Relaxed structures: Fm-3m Li2S(110) on P213 ZrOS(110)

2 cells of Li2S(110) on 1 of ZrOS(110), with [001] along [001]; the film is strained by +0.9% and +0.9% in the plane and −0.3% along its normal. The learned potential PET-MAD placed the film on the substrate, for up to three pairs of terminations. DFT then relaxed up to 6 Å on each side of the interface, with the rest of the substrate held and the rest of the film rigid, and the same atoms of each slab alone.

The interface (36 Li, 20 O, 38 S and 20 Zr atoms), relaxed in r2SCAN+rVV10:
114
Lattice="5.708 0 0 0 8.0724 0 0 0 50.4" pbc="T T F"
S 5.125 6.307 6.713
S 0.274 2.587 7.206
O 2.346 5.165 7.484
Zr 4.727 0.52 7.732
O 3.213 1.991 8.025
Zr 3.85 4.045 8.044
Zr 1.07 5.971 8.756
O 0.639 8.054 8.754
O 5.167 4.804 9.421
Zr 1.822 1.511 9.459
S 3.314 7.425 9.51
S 2.386 4.021 10.153
S 5.21 2.026 10.761
O 2.308 1.268 11.475
Zr 4.704 4.633 11.468
S 0.479 6.715 11.47
Zr 3.876 0 12.043
O 3.394 6.054 12.235
O 0.54 4.036 12.725
Zr 1.022 2.018 12.917
O 5.168 0.764 13.489
S 3.327 3.367 13.489
Zr 1.832 5.482 13.489
S 2.381 0 14.158
S 5.235 6.054 14.839
Zr 4.686 0.572 15.507
S 0.473 2.687 15.507
O 2.314 5.291 15.507
Zr 3.876 4.036 16.08
O 3.394 2.018 16.271
O 0.54 0 16.762
Zr 1.022 6.054 16.953
Zr 1.832 1.446 17.526
O 5.168 4.8 17.526
S 3.327 7.404 17.526
S 2.381 4.036 18.194
S 5.235 2.018 18.875
O 2.314 1.254 19.544
Zr 4.686 4.609 19.544
S 0.473 6.723 19.544
Zr 3.876 0 20.116
O 3.394 6.054 20.307
O 0.54 4.036 20.798
Zr 1.02 2.017 20.969
S 3.324 3.369 21.543
O 5.16 0.766 21.554
Zr 1.834 5.489 21.584
S 2.372 0.004 22.253
S 5.246 6.085 22.898
S 0.512 2.636 23.518
Zr 4.689 0.528 23.573
O 2.31 5.327 23.6
Zr 3.931 4.059 24.101
O 3.487 1.996 24.34
O 0.417 8.064 24.975
Zr 1.004 5.99 25.115
Zr 1.79 1.504 25.448
O 5.242 4.703 25.456
S 3.202 7.519 25.868
S 2.463 3.956 26.14
Li 4.625 4.389 27.234
Li 4.838 7.922 27.692
S 0.665 1.746 27.764
S 0.561 6.051 27.936
Li 2.031 7.824 28.005
Li 1.636 3.938 28.239
Li 4.881 1.947 29.758
S 3.434 3.934 29.831
Li 4.855 5.943 29.848
Li 2.092 1.863 29.873
Li 2.054 5.982 29.914
S 3.486 7.977 29.857
S 0.597 1.92 31.808
Li 2.021 3.931 31.84
Li 4.863 3.929 31.829
Li 4.894 7.98 31.835
S 0.595 5.951 31.85
Li 2.023 7.974 31.855
Li 2.026 1.917 33.839
Li 4.88 1.917 33.839
S 3.453 3.936 33.839
Li 2.026 5.954 33.839
Li 4.88 5.954 33.839
S 3.453 7.972 33.839
S 0.599 1.917 35.834
Li 2.026 3.936 35.834
Li 4.88 3.936 35.834
S 0.599 5.954 35.834
Li 2.026 7.972 35.834
Li 4.88 7.972 35.834
Li 2.026 1.917 37.828
Li 4.88 1.917 37.828
S 3.453 3.936 37.828
Li 2.026 5.954 37.828
Li 4.88 5.954 37.828
S 3.453 7.972 37.828
S 0.598 1.918 39.795
Li 2.019 3.936 39.813
Li 4.885 3.935 39.813
S 0.598 5.954 39.795
Li 2.019 7.972 39.813
Li 4.885 7.971 39.813
Li 2.005 1.917 41.796
Li 4.886 1.917 41.792
S 3.449 3.936 41.839
Li 2.005 5.953 41.796
Li 4.886 5.953 41.792
S 3.449 7.972 41.839
Li 1.86 3.936 43.686
Li 5.035 3.937 43.686
Li 1.86 7.972 43.686
Li 5.035 7.973 43.686
S 0.594 1.917 43.754
S 0.594 5.953 43.754

The strained slab of Fm-3m Li2S(110) alone (36 Li and 18 S atoms), relaxed in r2SCAN+rVV10:
54
Lattice="5.708 0 0 0 8.0724 0 0 0 30.24" pbc="T T F"
S 0.588 1.919 7.202
S 0.587 5.952 7.201
Li 1.855 3.936 7.269
Li 5.028 3.937 7.271
Li 1.854 7.972 7.269
Li 5.028 7.974 7.272
S 3.443 3.935 9.115
S 3.442 7.972 9.116
Li 2.003 1.915 9.158
Li 4.878 1.918 9.159
Li 2.003 5.952 9.157
Li 4.878 5.953 9.16
Li 2.011 3.935 11.14
Li 4.876 3.936 11.14
Li 2.01 7.971 11.14
Li 4.875 7.972 11.139
S 0.59 1.918 11.159
S 0.591 5.954 11.158
Li 2.019 1.918 13.124
Li 4.873 1.918 13.124
S 3.446 3.936 13.124
Li 2.019 5.954 13.124
Li 4.873 5.954 13.124
S 3.446 7.972 13.124
S 0.592 1.918 15.118
Li 2.019 3.936 15.118
Li 4.873 3.936 15.118
S 0.592 5.954 15.118
Li 2.019 7.972 15.118
Li 4.873 7.972 15.118
Li 2.019 1.918 17.113
Li 4.873 1.918 17.113
S 3.446 3.936 17.113
Li 2.019 5.954 17.113
Li 4.873 5.954 17.113
S 3.446 7.972 17.113
S 0.591 1.918 19.08
Li 2.012 3.936 19.098
Li 4.878 3.935 19.098
S 0.591 5.954 19.08
Li 2.012 7.972 19.098
Li 4.878 7.971 19.098
Li 1.998 1.917 21.081
Li 4.879 1.917 21.077
S 3.442 3.936 21.123
Li 1.998 5.953 21.081
Li 4.879 5.953 21.077
S 3.442 7.972 21.123
S 0.587 1.917 23.039
Li 1.853 3.936 22.971
Li 5.028 3.937 22.971
S 0.587 5.953 23.039
Li 1.853 7.972 22.971
Li 5.028 7.973 22.971
